Relaxed surfaces of Mg3Nb6O11 (P-3m1)

Miller indices refer to the conventional cell with roughly a = 6.0 Å, c = 7.5 Å. A slab's termination, or an adsorbate's site, needn't be the most stable one. Unless it was free, the lattice is the bulk crystal's, which may come from another functional.

A (12-33) slab (21 Mg, 42 Nb and 77 O atoms), relaxed in r2SCAN with the first 50 atoms held:
140
Lattice="9.6094 0 0 1.9039 15.8906 0 0 0 25.4845" pbc="T T F"
O 1.896 0.85 10.81
O 2.993 8.852 10.811
Mg 2.348 12.383 10.811
Nb 7.596 9.004 10.953
Nb 6.714 0.88 11.067
O 9.494 9.837 11.114
O 8.604 1.736 11.214
Nb 4.94 9.855 11.179
O 5.757 2.764 11.425
O 2.91 3.793 11.635
O 3.923 11.582 11.736
Nb 8.478 11.564 11.67
Nb 4.799 4.649 11.782
Nb 5.821 12.415 11.897
O 9.617 4.679 12.039
Mg 1.46 9.036 12.038
O 10.425 12.567 12.039
Mg 1.904 5.529 12.199
O 6.709 5.529 12.199
O 7.661 13.474 12.199
Mg 2.348 2.021 12.36
O 3.8 6.378 12.36
O 4.896 14.381 12.36
Nb 9.5 14.532 12.502
Nb 8.618 6.409 12.617
Nb 6.843 15.384 12.728
O 11.398 15.366 12.663
O 0.898 7.264 12.764
O 7.661 8.293 12.974
Nb 8.478 1.202 13.22
O 4.813 9.322 13.185
O 3.923 1.22 13.285
Nb 6.703 10.177 13.332
Nb 5.821 2.053 13.446
O 0.815 2.205 13.588
O 1.912 10.208 13.589
Mg 3.364 14.564 13.588
O 7.661 3.112 13.749
Mg 3.808 11.057 13.749
O 8.613 11.057 13.749
O 4.896 4.019 13.91
Mg 4.251 7.55 13.91
O 5.704 11.907 13.909
Nb 9.5 4.17 14.052
O 1.788 5.004 14.213
Nb 10.522 11.937 14.166
Nb 6.843 5.022 14.278
O 2.802 12.793 14.313
O 9.564 13.821 14.524
O 6.717 14.85 14.734
O 4.151 13.942 6.784
O 5.962 4.222 7.42
O 9.174 6.408 7.537
Mg 7.773 5.128 7.641
O 6.58 12.139 7.597
O 2.977 4.959 7.665
Nb 5.751 13.823 7.829
O 10.545 14.454 7.77
O 7.511 14.905 7.839
Mg 8.063 7.905 7.939
Nb 4.722 5.788 7.961
Mg 7.94 0.357 8.123
Nb 2.968 14.809 8.063
O 6.581 6.734 8.161
O 3.817 7.691 8.4
O 0.14 0.732 8.647
O 1.186 8.74 8.572
Nb 4.661 0.515 8.765
Mg 9.061 13.766 8.823
Nb 2.029 1.413 8.905
O 6.606 1.521 8.893
O 7.839 9.561 8.91
O 3.897 2.431 8.956
Mg 10.276 6.804 9.039
Nb 2.953 9.408 8.977
O 4.794 10.326 9.129
Mg 9.759 10.37 9.188
Nb 5.729 3.559 9.304
O 2.039 11.094 9.311
O 1.189 3.248 9.356
Nb 3.014 4.351 9.528
O 7.648 4.384 9.54
Nb 6.66 11.212 9.453
O 8.647 12.051 9.633
O 5.781 13.122 9.872
O 2.825 14.181 10.03
Nb 6.574 6.075 10.136
O 2.028 6.055 10.216
Nb 4.758 14.959 10.185
Mg 9.2 3.503 10.448
Nb 3.938 6.872 10.36
O 8.563 7.097 10.409
O 9.579 15.067 10.406
Mg 9.609 0.019 10.673
O 5.758 7.955 10.691
O 6.688 15.881 10.677
O 5.794 6.743 14.826
Nb 10.354 6.734 14.756
Nb 8.621 15.654 14.876
Nb 7.715 7.576 15.026
O 3.851 15.799 15.031
O 2.735 7.726 15.127
Mg 3.344 4.153 15.216
O 8.573 0.751 15.322
O 9.539 8.628 15.261
Mg 3.884 0.76 15.407
O 5.746 1.543 15.494
O 6.772 9.528 15.465
Mg 6.193 13.074 15.508
Nb 1.739 9.706 15.605
Nb 0.908 1.609 15.692
O 3.71 10.488 15.808
Nb 8.689 10.575 15.876
O 2.814 2.408 16.071
O 9.585 3.501 16.055
O 6.701 4.475 16.32
Nb 2.688 12.201 16.317
O 7.804 12.326 16.333
Nb 8.643 5.415 16.49
Mg 5.201 9.47 16.565
Nb 9.667 13.043 16.581
O 4.557 13.177 16.63
O 3.709 5.477 16.683
Mg 6.715 2.587 16.782
O 0.929 6.244 16.827
Mg 5.609 6.222 16.806
O 1.939 14.15 16.869
O 9.043 15.018 16.905
Nb 3.811 15.064 16.855
O 7.504 6.969 16.958
Nb 2.762 7.123 16.959
O 3.553 0.062 17.328
Nb 8.889 0.198 17.293
O 4.536 7.844 17.372
O 1.938 8.877 17.592
O 8.606 10.036 17.817
Nb 2.136 1.567 17.951
Nb 9.555 2.85 17.967
Nb 10.394 10.513 17.979
O 7.884 1.727 18.13

A (02-21) slab (15 Mg, 30 Nb and 55 O atoms), relaxed in r2SCAN with the first 37 atoms held:
100
Lattice="6.049 0 0 -3.0245 15.8253 0 0 0 27.1382" pbc="T T F"
Nb 0 14.579 11.323
O 3.025 8.099 11.489
O 1.61 0.243 11.649
O 4.439 0.243 11.649
O 0 8.036 11.631
Mg 3.025 1.734 11.991
O 1.61 3.226 12.333
O 4.439 3.226 12.333
O 3.025 11.258 12.351
O 0 11.195 12.493
Nb 3.025 4.715 12.66
Nb -1.401 12.691 12.842
Nb 1.401 12.691 12.842
Mg 3.025 9.397 13.004
O 1.512 6.124 13.227
O 4.537 6.124 13.227
O 3.025 14.037 13.227
Mg 0 2.851 13.45
Nb -1.401 15.382 13.612
Nb 1.401 15.382 13.612
Nb 0 7.533 13.795
O 3.025 1.053 13.961
O 0 0.99 14.103
O -1.414 9.022 14.121
O 1.414 9.022 14.121
Mg 0 10.514 14.463
O 3.025 4.212 14.823
O -1.414 12.005 14.805
O 1.414 12.005 14.805
O 0 4.149 14.965
Nb 0 13.494 15.131
Nb 1.401 5.646 15.314
Nb 4.648 5.646 15.314
Mg 3.025 2.351 15.476
O 3.025 6.991 15.699
O -1.512 14.904 15.699
O 1.512 14.904 15.699
O 1.42 2.205 7.333
O 1.54 5.204 7.341
O 3.205 9.768 7.454
O 0.197 9.698 7.557
Nb 0.521 3.696 7.915
Nb 1.797 11.171 7.956
Nb -1.405 10.865 8.054
O 0.043 12.45 8.051
Mg 0.055 7.87 8.238
O 4.664 4.459 8.303
Mg 2.45 1.187 8.601
Nb -1.779 13.555 8.622
Nb 2.979 5.705 8.685
Nb 1.528 13.73 8.888
O -0.172 15.121 8.908
O 2.935 15.115 8.963
O 4.429 7.269 9.104
O 1.671 7.35 9.145
Mg 3.046 8.762 9.496
O 0.056 2.511 9.736
O 1.651 10.309 9.82
O -1.546 10.243 9.935
O 3.039 2.356 10.046
Nb 3.07 11.778 10.216
Nb 4.424 3.899 10.313
Nb 1.64 3.923 10.405
Mg -0.051 0.652 10.505
O -1.471 13.211 10.678
O -0.013 5.265 10.763
O 1.528 13.165 10.782
Mg 0.089 9.886 11.035
Nb 1.639 6.588 11.09
Nb 4.42 6.573 11.116
Mg 3.021 11.754 15.903
Nb -1.386 8.313 16.063
Nb 1.383 8.314 16.065
Nb -0.086 0.453 16.328
O -0.009 9.835 16.43
O 3.025 9.818 16.565
O 1.406 2.005 16.674
O 4.604 2.067 16.661
Mg 0.002 3.47 16.842
O 1.369 4.932 17.329
O 4.675 4.934 17.341
O 0.107 12.942 17.416
O 3.199 12.869 17.536
Nb -0.002 6.53 17.635
Nb -1.537 14.421 17.606
Mg 3.017 4.197 18.025
O 1.568 7.823 18.129
O 4.5 7.86 18.143
Mg -0.048 11.017 18.073
Nb 1.697 14.339 18.108
Nb 3.016 9.24 18.399
Nb 1.38 1.136 18.547
Nb 4.546 1.191 18.539
O -0.045 15.568 18.515
O 2.937 2.5 18.88
O 1.642 10.466 18.988
O -1.769 10.575 19.052
Mg 2.862 11.958 19.321
O -0.054 1.951 19.551
O 1.957 13.584 19.776

A (10-10) slab (6 Mg, 12 Nb and 22 O atoms), relaxed in r2SCAN with the first 14 atoms held:
40
Lattice="6.049 0 0 0 7.4666 0 0 0 24.3841" pbc="T T F"
O 1.61 1.294 10.826
O 4.439 1.294 10.826
Nb 1.624 4.875 10.818
Nb 4.425 4.875 10.818
Nb 3.025 2.591 11.627
O 3.025 6.172 11.642
Mg 0 0.571 11.756
O 0 6.065 11.756
O 1.512 3.733 12.629
O 4.537 3.733 12.629
O 3.025 1.401 13.502
Mg 3.025 6.896 13.502
O 0 1.294 13.615
Nb 0 4.875 13.631
O 1.509 3.86 7.538
O 4.54 3.86 7.538
O 0 1.391 8.311
Nb 3.025 4.82 8.361
O 3.025 1.396 8.533
Mg 0 6.967 8.53
Nb 1.53 2.619 8.979
Nb 4.519 2.619 8.979
O 1.619 6.204 9.221
O 4.43 6.204 9.221
Mg 3.025 0.027 10.018
O 0 3.751 9.998
Nb 1.402 2.628 14.429
Nb 4.647 2.628 14.429
O 1.411 6.193 14.431
O 4.638 6.193 14.431
Mg 0 0 15.192
O 3.025 3.717 15.323
O 1.458 1.309 16.107
O 4.591 1.309 16.107
Nb 1.391 4.913 16.069
Nb 4.658 4.913 16.069
Mg 3.025 0.366 16.734
O 0 6.22 16.741
Nb 0 2.483 16.782
O 3.025 5.963 16.901

A (12-33) slab (21 Mg, 42 Nb and 77 O atoms), relaxed in r2SCAN with the first 59 atoms held:
140
Lattice="9.6094 0 0 1.9039 15.8906 0 0 0 26.2482" pbc="T T F"
O 2.91 3.793 11.01
Nb 8.478 11.564 11.046
O 3.923 11.582 11.111
Nb 4.799 4.649 11.157
Nb 5.821 12.415 11.272
O 9.617 4.679 11.414
Mg 1.46 9.036 11.414
O 10.425 12.567 11.414
Mg 1.904 5.529 11.575
O 6.709 5.529 11.575
O 7.661 13.474 11.575
Mg 2.348 2.021 11.736
O 3.8 6.378 11.735
O 4.896 14.381 11.735
Nb 9.5 14.532 11.878
Nb 8.618 6.409 11.992
O 11.398 15.366 12.038
O 0.898 7.264 12.139
Nb 6.843 15.384 12.104
O 7.661 8.293 12.349
Nb 8.478 1.202 12.595
O 4.813 9.322 12.56
O 3.923 1.22 12.66
Nb 6.703 10.177 12.707
Nb 5.821 2.053 12.821
O 0.815 2.205 12.963
O 1.912 10.208 12.964
Mg 3.364 14.564 12.963
O 7.661 3.112 13.124
Mg 3.808 11.057 13.124
O 8.613 11.057 13.124
O 4.896 4.019 13.285
Mg 4.251 7.55 13.285
O 5.704 11.907 13.284
Nb 9.5 4.17 13.427
Nb 10.522 11.937 13.541
O 1.788 5.004 13.588
Nb 6.843 5.022 13.653
O 2.802 12.793 13.688
O 9.564 13.821 13.899
Nb 10.382 6.731 14.145
O 6.717 14.85 14.109
O 5.827 6.748 14.21
Nb 8.607 15.706 14.256
Nb 7.725 7.582 14.371
Mg 3.364 4.202 14.513
O 2.719 7.734 14.513
O 3.816 15.736 14.513
Mg 3.808 0.695 14.674
O 8.613 0.695 14.674
O 9.564 8.64 14.674
O 5.704 1.545 14.834
O 6.8 9.547 14.834
Mg 6.155 13.079 14.835
Nb 1.794 9.699 14.977
Nb 0.913 1.575 15.091
O 3.692 10.533 15.137
O 2.802 2.431 15.238
Nb 8.747 10.55 15.203
O 7.337 14.738 7.314
O 3.936 2.724 7.611
Nb 4.667 0.379 7.937
O 3.727 7.817 7.872
O 1.14 8.761 7.991
Nb 2.329 1.762 8.426
Nb 2.926 9.457 8.394
O 7.781 9.642 8.364
O 6.281 1.523 8.46
O 4.749 10.394 8.531
Mg 9.689 10.407 8.514
O 1.022 3.299 8.699
O 1.955 11.133 8.659
Nb 5.506 3.362 8.809
O 7.32 4.358 8.783
Mg 10.191 7.12 8.837
Nb 6.625 11.207 8.879
Nb 2.962 4.177 9.029
O 8.561 12.097 9.049
Mg 8.049 13.986 8.956
O 5.934 13.182 9.316
O 3.036 14.207 9.4
O 2.036 6.013 9.503
Nb 6.561 5.985 9.598
Nb 4.029 6.805 9.619
Nb 4.808 14.967 9.581
Mg 9.021 3.531 9.785
O 8.522 7.044 9.812
O 9.584 15.011 9.851
O 5.783 7.94 10.027
O 6.823 15.735 10
Mg 1.925 15.754 10.047
O 1.84 0.852 10.149
Mg 2.367 12.455 10.072
O 2.989 8.843 10.213
Nb 7.6 9.023 10.28
Nb 6.721 0.88 10.467
O 8.614 1.699 10.532
O 9.511 9.836 10.506
Nb 4.967 9.855 10.567
O 5.759 2.75 10.798
O 9.518 3.43 15.46
O 6.686 4.524 15.709
Nb 2.639 12.305 15.687
Nb 8.596 5.302 15.785
O 7.694 12.24 15.769
O 3.864 5.472 16.022
Nb 9.611 13.087 15.981
Mg 5.289 9.685 16.115
O 4.603 13.384 16.093
Mg 5.716 6.339 16.192
O 10.357 6.433 16.28
O 1.824 14.185 16.34
O 7.639 7.084 16.403
Mg 6.225 2.707 16.483
O 8.621 15.008 16.455
Nb 8.632 0.209 16.588
Nb 2.832 7.315 16.615
Nb 3.55 15.488 16.647
O 4.601 7.941 16.74
O 3.658 0.271 16.784
O 1.74 8.942 17.002
Nb 2.766 2.134 17.229
O 8.696 9.972 17.225
Mg 9.178 8.057 17.335
O 7.818 1.803 17.392
Nb 9.72 2.636 17.438
Nb 10.591 10.918 17.372
Mg 6.953 14.963 17.407
O 4.651 2.96 17.606
Nb 3.385 4.623 17.737
O 5.747 10.762 17.742
O 2.878 11.755 17.718
Nb 4.776 12.382 17.744
O 8.959 4.528 17.801
Mg 7.588 11.663 17.786
O 9.445 12.463 17.913
Nb 0.991 5.582 18.22
O 6.422 13.305 18.212
O 1.764 3.443 18.568
O 10.06 7.206 18.863

A (12-32) slab (18 Mg, 36 Nb and 66 O atoms), relaxed in r2SCAN+rVV10 with the first 45 atoms held:
120
Lattice="9.5883 0 0 1.9903 14.0447 0 0 0 24.9232" pbc="T T F"
O 1.085 5.774 10.518
O 6.79 12.668 10.494
Nb 5.681 5.572 10.552
O 3.844 6.619 10.881
O 9.634 13.641 10.881
O 6.604 7.463 11.244
Nb 2.008 7.665 11.209
O 0.898 0.569 11.268
O 3.79 1.526 11.422
Mg 9.146 4.948 11.438
O 9.7 8.448 11.533
Nb 4.661 8.5 11.488
Nb 8.599 1.363 11.616
Mg 1.9 2.324 11.753
O 6.694 2.324 11.753
Nb 4.788 3.286 11.891
O 5.677 10.245 11.973
Nb 10.716 10.194 12.018
O 9.598 3.123 12.085
Mg 6.232 13.746 12.068
O 2.901 4.08 12.239
Nb 3.781 11.028 12.297
O 8.773 11.23 12.263
O 5.744 5.053 12.626
O 1.945 12.075 12.626
O 8.587 6.025 13.013
O 4.705 12.92 12.989
Nb 9.697 13.122 12.955
O 1.89 6.982 13.167
Mg 7.246 10.404 13.184
Nb 2.762 13.956 13.234
O 7.801 13.905 13.279
Nb 6.7 6.819 13.361
O 4.794 7.781 13.499
Mg 9.588 7.781 13.499
Nb 2.889 8.742 13.636
O 1.788 1.657 13.719
Nb 6.826 1.606 13.763
Mg 2.342 5.157 13.814
O 7.698 8.579 13.83
Nb 9.48 2.44 14.043
O 4.884 2.642 14.008
O 10.589 9.536 13.984
O 7.643 3.487 14.371
O 3.844 10.509 14.371
O 9.451 11.249 6.577
O 3.821 2.857 7.485
Nb 7.827 11.135 7.704
O 6.685 3.894 7.82
O 2.581 10.599 7.899
O 9.697 4.834 7.977
O 5.934 11.681 8.004
Nb 10.651 11.669 7.975
Nb 4.769 4.439 8.069
Mg 7.721 5.566 8.32
O 2.973 5.689 8.301
O 11.319 13.526 8.289
O 5.759 6.344 8.591
Mg 9.957 3.046 8.701
Nb 1.003 6.376 8.687
Mg 4.089 7.409 8.677
Nb 6.844 13.372 8.651
O 8.887 7.218 8.77
O 3.047 0.32 8.86
Nb 7.528 0.111 8.973
O 5.772 1.224 9.033
O 2.133 8.077 9.095
O 8.494 2.052 9.444
Nb 3.869 2.219 9.359
O 4.728 9.094 9.499
O 7.633 10.125 9.528
Mg 3.441 13.546 9.592
Nb 6.54 3.101 9.686
O 1.969 3.01 9.786
Nb 2.859 9.946 9.862
Mg 5.73 10.874 9.888
O 10.602 10.944 10.005
Nb 8.695 11.837 10.089
O 7.606 4.843 10.227
Nb 3.062 4.719 10.272
Mg 8.107 8.333 10.26
O 3.874 11.707 10.32
O 0.817 4.377 14.736
Nb 5.773 4.56 14.682
O 6.719 11.55 14.69
O 9.601 12.466 14.943
Mg 3.369 1.743 15.044
O 3.86 5.304 15.042
Nb 8.413 5.408 15.014
Nb 4.793 12.287 15.119
O 2.884 13.234 15.209
Nb 8.62 0.183 15.421
O 9.538 7.142 15.401
Mg 7.706 13.34 15.445
Nb 4.946 7.065 15.555
Mg 10.06 10.6 15.657
O 6.755 1.028 15.759
Nb 7.592 7.932 15.794
O 3.03 8.121 15.791
O 5.791 13.996 15.807
O 9.389 2.038 16.125
O 5.767 8.903 16.315
Nb 4.016 10.094 16.397
O 2.59 2.935 16.482
Mg 1.548 7.115 16.482
O 8.52 9.677 16.478
Nb 6.736 10.795 16.508
Mg 7.417 2.689 16.581
Nb 0.872 3.774 16.567
O 5.73 3.766 16.662
Mg 3.706 4.583 16.929
O 2.131 10.669 16.868
O 8.492 4.364 16.975
Nb 6.607 5.59 17.099
Nb 2.716 12.539 17.106
O 1.751 5.33 17.261
O 7.522 12.411 17.254
O 4.775 6.231 17.454
O 10.946 13.774 17.48
Nb 5.419 12.746 17.552

A (12-32) slab (18 Mg, 36 Nb and 66 O atoms), relaxed in r2SCAN+rVV10 with the first 42 atoms held:
120
Lattice="9.5883 0 0 1.9903 14.0447 0 0 0 25.2519" pbc="T T F"
O 3.844 2.728 10.881
O 9.634 9.751 10.881
O 2.805 10.595 11.244
Nb 7.797 10.797 11.209
O 6.688 3.701 11.268
O 9.579 4.658 11.422
Mg 5.347 8.08 11.438
O 5.901 11.58 11.533
Nb 10.451 11.632 11.488
Nb 4.8 4.495 11.616
O 2.895 5.456 11.753
Mg 7.689 5.456 11.753
Nb 0.989 6.418 11.891
Nb 6.917 13.326 12.018
O 11.467 13.377 11.973
Mg 0.442 2.833 12.068
O 5.799 6.255 12.085
O 8.69 7.212 12.239
Nb 7.58 0.116 12.297
O 2.984 0.318 12.263
O 5.744 1.162 12.626
O 1.945 8.185 12.626
O 8.504 2.007 12.989
Nb 3.908 2.209 12.955
O 4.788 9.157 13.013
Nb 6.561 3.043 13.234
O 7.68 10.114 13.167
Mg 3.447 13.536 13.184
O 2.011 2.992 13.279
Nb 2.901 9.951 13.361
Mg 5.789 10.913 13.499
O 10.583 10.913 13.499
Nb 8.678 11.874 13.636
O 7.577 4.789 13.719
Nb 3.027 4.738 13.763
Mg 8.131 8.289 13.814
O 3.899 11.711 13.83
Nb 5.681 5.572 14.043
O 1.085 5.774 14.008
O 6.79 12.668 13.984
O 3.844 6.619 14.371
O 9.634 13.641 14.371
O 5.641 13.972 6.62
O 0.624 1.044 7.34
Nb 4.04 13.859 7.661
O 2.867 7.054 7.8
O 8.398 13.849 7.926
Nb 4.774 0.709 7.995
O 5.913 7.98 7.979
Mg 2.028 11.475 8.074
Nb 10.63 7.78 8.156
O 5.514 2.567 8.27
Mg 4.026 8.675 8.313
O 8.674 8.747 8.317
Nb 1.197 2.442 8.557
O 2.062 9.543 8.596
Mg 6.183 6.227 8.746
Nb 6.872 9.527 8.701
O 5.094 10.329 8.803
O 8.961 3.441 8.893
O 1.986 4.381 8.922
Nb 3.771 3.245 8.966
O 7.725 11.324 9.166
O 4.702 5.19 9.429
Nb 9.737 5.316 9.456
O 10.585 12.332 9.523
Mg 7.281 2.641 9.592
Nb 2.749 6.245 9.679
O 3.808 13.221 9.653
O 7.773 6.096 9.834
Nb 8.661 13.037 9.816
O 4.81 0.021 10.014
Nb 2.895 0.901 10.08
Mg 11.556 14.038 10.091
O 3.819 7.964 10.228
O 7.694 0.804 10.322
Nb 8.865 7.853 10.252
Mg 4.367 11.407 10.305
O 0.973 1.73 10.444
O 6.872 8.868 10.515
Nb 1.891 8.732 10.559
O 0.928 0.653 14.676
O 6.626 7.496 14.74
Nb 1.973 7.676 14.685
O 3.822 1.57 14.94
Mg 9.167 4.861 15.044
O 9.665 8.423 15.029
Nb 4.625 8.513 14.975
Nb 8.594 1.373 15.124
O 6.683 2.322 15.206
Mg 1.913 2.435 15.449
Nb 4.824 3.322 15.427
O 5.728 10.21 15.458
Nb 10.74 10.172 15.57
Mg 6.289 13.758 15.647
O 9.591 3.079 15.816
O 2.96 4.171 15.761
O 8.813 11.23 15.785
Nb 3.839 11.013 15.898
O 5.569 5.211 16.137
O 1.969 12.031 16.216
O 4.744 12.871 16.402
Nb 9.816 13.216 16.39
O 8.38 6.056 16.481
Mg 7.341 10.25 16.536
Nb 2.966 13.907 16.476
Mg 3.596 5.845 16.596
Nb 6.691 6.905 16.565
O 1.917 6.906 16.652
Mg 9.554 7.697 16.938
O 7.935 13.784 16.874
O 4.71 7.569 16.951
Nb 6.528 1.613 17.103
O 1.734 1.486 17.233
Nb 2.912 8.799 17.178
O 7.574 8.446 17.272
O 10.592 9.368 17.429
O 5.179 2.875 17.464
Nb 9.221 1.792 17.564
O 3.874 10.369 17.766

A (11-22) slab (15 Mg, 30 Nb and 55 O atoms), relaxed in r2SCAN+rVV10 with the first 37 atoms held:
100
Lattice="9.5883 0 0 0 10.4537 0 0 0 26.2104" pbc="T T F"
O 2 4.411 11.194
Mg 4.332 1.742 11.266
O 1.878 9.638 11.344
Nb 6.917 9.646 11.276
Nb 6.778 4.419 11.447
Nb 9.57 8.839 11.625
O 4.891 3.596 11.718
O 4.974 8.711 11.786
O 7.734 2.613 12.08
O 7.734 7.84 12.08
O 0.989 1.631 12.441
O 0.906 6.969 12.374
Nb 5.898 6.842 12.534
Nb 8.69 0.807 12.712
O 4.002 6.042 12.816
Mg 1.548 3.485 12.894
Nb 8.551 6.034 12.884
O 3.881 0.816 12.965
Mg 1.99 0 13.252
O 6.784 0 13.252
O 0.1 9.638 13.539
Nb 5.018 4.419 13.621
Mg 2.433 6.969 13.611
O 9.567 4.411 13.688
Nb 4.879 9.646 13.792
Nb 7.671 3.612 13.97
O 3.075 3.485 14.131
O 2.991 8.823 14.063
O 5.835 2.613 14.425
O 5.835 7.84 14.425
O 8.595 1.742 14.719
O 8.678 6.858 14.786
Nb 3.998 1.615 14.879
Nb 6.791 6.034 15.057
O 2.102 0.816 15.161
Nb 6.652 0.807 15.228
Mg 9.237 8.711 15.239
O 1.715 6.786 6.875
O 2.027 2.465 7.626
O 4.618 1.499 7.806
O 4.654 6.957 7.921
O 7.887 5.983 7.989
Nb 0.094 6.857 7.954
Nb 2.974 6.243 8.223
O 7.589 0.716 8.337
Nb 2.824 0.887 8.335
Mg 5.212 3.24 8.352
O 1.019 10.434 8.597
Mg 5.682 10.424 8.59
O 3.686 4.428 8.76
Mg 6.324 6.955 8.893
O 3.798 9.75 8.901
Nb 8.791 4.496 9.036
Nb 8.725 9.669 9.04
Nb 1.736 3.667 9.226
O 6.847 3.47 9.362
O 6.787 8.82 9.371
O 9.583 2.624 9.755
O 0.008 7.849 9.755
O 2.794 1.76 10.061
O 2.944 6.876 10.138
Nb 7.774 1.589 10.153
Nb 1.009 6.069 10.355
Nb 0.824 0.808 10.545
O 5.869 0.817 10.488
Mg 3.466 8.746 10.54
O 5.782 6.025 10.603
Mg 3.882 5.219 10.927
O 8.677 5.249 10.917
O 1.951 6.097 15.349
Mg 0.087 5.277 15.546
O 4.886 5.199 15.569
Mg 0.528 1.725 15.899
O 7.781 4.42 15.909
Nb 3.169 9.607 15.972
O 7.712 9.669 16.034
Nb 2.965 4.404 16.109
O 1.012 3.592 16.274
Nb 5.8 8.869 16.386
O 1.195 8.616 16.531
O 3.923 2.628 16.861
O 3.965 7.83 16.904
O 6.788 7.018 17.141
O 6.765 1.66 17.165
Nb 2.258 6.638 17.341
Nb 4.844 0.806 17.415
Nb 4.868 5.94 17.421
O 0.116 1.009 17.717
Mg 7.244 3.53 17.709
O 0.281 6.033 17.657
Mg 7.833 0.091 17.949
O 2.96 10.431 17.901
Nb 1.07 9.854 18.009
Nb 0.754 4.142 18.136
Mg 8.419 7.268 18.127
O 5.972 9.757 18.182
O 5.688 4.471 18.465
Nb 3.556 4.078 18.557
O 8.997 9.029 18.623
O 8.778 3.604 18.949

A (12-33) slab (21 Mg, 42 Nb and 77 O atoms), relaxed in r2SCAN+rVV10 with the first 50 atoms held:
140
Lattice="9.5883 0 0 1.8995 15.8548 0 0 0 25.4636" pbc="T T F"
O 1.89 0.849 10.808
O 2.984 8.832 10.807
Mg 2.342 12.356 10.806
Nb 7.58 8.982 10.947
Nb 6.7 0.878 11.06
O 9.476 9.814 11.107
O 8.587 1.733 11.206
Nb 4.927 9.832 11.173
O 5.744 2.758 11.418
O 2.901 3.783 11.63
Nb 8.46 11.539 11.663
O 3.911 11.557 11.729
Nb 4.788 4.638 11.776
Nb 5.807 12.389 11.889
O 9.598 4.667 12.028
Mg 1.457 9.015 12.03
O 10.403 12.539 12.029
Mg 1.9 5.516 12.191
O 6.694 5.516 12.191
O 7.643 13.444 12.191
Mg 2.342 2.017 12.352
O 3.79 6.365 12.354
O 4.884 14.349 12.353
Nb 9.48 14.498 12.493
Nb 8.599 6.395 12.606
Nb 6.826 15.349 12.719
O 11.376 15.331 12.653
O 0.898 7.249 12.752
O 7.643 8.274 12.964
Nb 8.46 1.2 13.209
O 4.8 9.299 13.176
O 3.911 1.218 13.275
Nb 6.688 10.154 13.322
Nb 5.807 2.05 13.435
O 0.815 2.2 13.575
O 1.909 10.183 13.574
Mg 3.357 14.532 13.576
O 7.643 3.105 13.737
Mg 3.799 11.032 13.737
O 8.593 11.032 13.737
O 4.884 4.01 13.899
Mg 4.242 7.533 13.898
O 5.689 11.881 13.9
Nb 9.48 4.16 14.039
O 1.788 4.992 14.199
Nb 10.499 11.911 14.152
Nb 6.826 5.01 14.265
O 2.798 12.765 14.298
O 9.543 13.79 14.51
O 6.7 14.815 14.722
O 4.108 13.717 6.925
O 5.993 4.187 7.422
O 9.39 6.158 7.584
Mg 7.86 5.039 7.669
O 2.935 5.109 7.689
O 7.029 12.34 7.657
O 10.489 14.13 7.78
Nb 5.758 13.913 7.884
O 7.66 14.939 7.864
Nb 4.832 5.768 7.973
Mg 8.762 13.229 8.114
Nb 2.868 14.624 8.115
Mg 1.573 6.537 8.157
O 6.727 6.676 8.214
O 3.785 7.625 8.372
Mg 8.514 7.63 8.442
O 1.238 8.667 8.437
Mg 9.651 15.815 8.396
O 9.645 0.563 8.665
Nb 4.686 0.513 8.75
Nb 1.979 1.299 8.842
O 6.613 1.491 8.937
O 3.85 2.39 8.861
O 7.868 9.472 8.944
Nb 2.988 9.405 8.97
O 4.817 10.292 9.09
Mg 9.766 10.279 9.186
O 1.22 3.165 9.34
Nb 5.727 3.506 9.301
O 2.041 11.04 9.31
Nb 6.708 11.193 9.425
Nb 3.032 4.292 9.535
O 7.624 4.329 9.575
O 8.683 11.965 9.654
O 5.762 13.077 9.839
O 2.067 6.029 10.133
Nb 6.565 6.035 10.143
O 2.85 14.11 10.079
Nb 4.764 14.937 10.205
Mg 9.216 3.494 10.424
Nb 3.932 6.848 10.36
O 8.428 7.087 10.478
O 9.602 15.094 10.454
Mg 0.012 0.02 10.693
O 4.772 0.002 10.676
O 5.741 7.935 10.697
Nb 10.334 6.72 14.744
O 5.78 6.727 14.813
Nb 8.599 15.62 14.867
Nb 7.697 7.563 15.01
O 3.845 15.767 15.012
O 2.732 7.71 15.112
Mg 3.339 4.143 15.199
O 9.517 8.61 15.243
O 8.554 0.746 15.31
Mg 3.873 0.76 15.385
O 5.731 1.542 15.482
O 6.756 9.509 15.454
Mg 6.178 13.044 15.492
Nb 1.737 9.682 15.588
Nb 0.905 1.607 15.674
O 3.704 10.463 15.792
Nb 8.669 10.55 15.858
O 9.562 3.495 16.039
O 2.81 2.405 16.054
O 6.684 4.465 16.305
Nb 2.681 12.171 16.302
O 7.782 12.3 16.318
Nb 8.622 5.405 16.477
Mg 5.194 9.454 16.562
Nb 9.641 13.015 16.564
O 4.55 13.143 16.618
O 3.703 5.459 16.667
Mg 6.686 2.582 16.779
O 0.926 6.227 16.813
Mg 5.597 6.208 16.793
O 1.932 14.121 16.838
Nb 3.806 15.027 16.834
O 7.486 6.959 16.943
Nb 2.755 7.104 16.942
O 9.017 14.988 16.897
O 3.549 0.063 17.305
Nb 8.869 0.197 17.279
O 4.526 7.827 17.359
O 1.93 8.856 17.574
O 8.582 10.009 17.798
Nb 2.137 1.568 17.929
Nb 9.533 2.846 17.947
Nb 10.37 10.488 17.962
O 7.863 1.723 18.117
